Relaxed crystal structures

LiBa2OsO6 (Fm-3m), relaxed in r2SCAN+U:
{"group": "Fm-3m", "cell": {"a": 8.103}, "sites": [["Ba", "8c", 0.25, 0.25, 0.25], ["Li", "4b", 0.5, 0.5, 0.5], ["Os", "4a", 0, 0, 0], ["O", "24e", 0.2331, 0, 0]]}

LiBaSrOsO6 (F-43m), relaxed in r2SCAN:
{"group": "F-43m", "cell": {"a": 7.972}, "sites": [["Ba", "4c", 0.25, 0.25, 0.25], ["Sr", "4d", 0.75, 0.75, 0.75], ["Li", "4b", 0.5, 0.5, 0.5], ["Os", "4a", 0, 0, 0], ["O", "24f", 0.2363, 0, 0]]}

Pb2Os2O7 (Fd-3m), relaxed in r2SCAN:
{"group": "Fd-3m", "origin": 2, "cell": {"a": 10.466}, "sites": [["Pb", "16d", 0.5, 0.5, 0.5], ["Os", "16c", 0, 0, 0], ["O", "48f", 0.3162, 0.125, 0.125], ["O", "8b", 0.375, 0.375, 0.375]]}

Pb4Os4O13 (F-43m), relaxed in r2SCAN:
{"group": "F-43m", "cell": {"a": 10.366}, "sites": [["Pb", "16e", 0.8772, 0.8772, 0.8772], ["Os", "16e", 0.3751, 0.3751, 0.3751], ["O", "24f", 0.3066, 0, 0], ["O", "24g", 0.4488, 0.25, 0.25], ["O", "4d", 0.75, 0.75, 0.75]]}
